Relaxed crystal structures

LiVO2 (Fd-3m), relaxed in r2SCAN:
{"group": "Fd-3m", "origin": 2, "cell": {"a": 8.225}, "sites": [["Li", "16c", 0, 0, 0], ["V", "16d", 0.5, 0.5, 0.5], ["O", "32e", 0.255, 0.255, 0.255]]}

Li3Ti2V2O8 (C2/m), relaxed in r2SCAN:
{"group": "C2/m", "cell": {"a": 10.23, "b": 5.81, "c": 5.888, "beta": 124.75}, "sites": [["Li", "2a", 0, 0, 0], ["Li", "4e", 0.25, 0.25, 0], ["Ti", "2b", 0, 0.5, 0], ["Ti", "2d", 0, 0.5, 0.5], ["V", "4f", 0.25, 0.25, 0.5], ["O", "4i", 0.7383, 0, 0.7299], ["O", "4i", 0.732, 0, 0.2416], ["O", "8j", 0.5032, 0.2269, 0.2502]]}
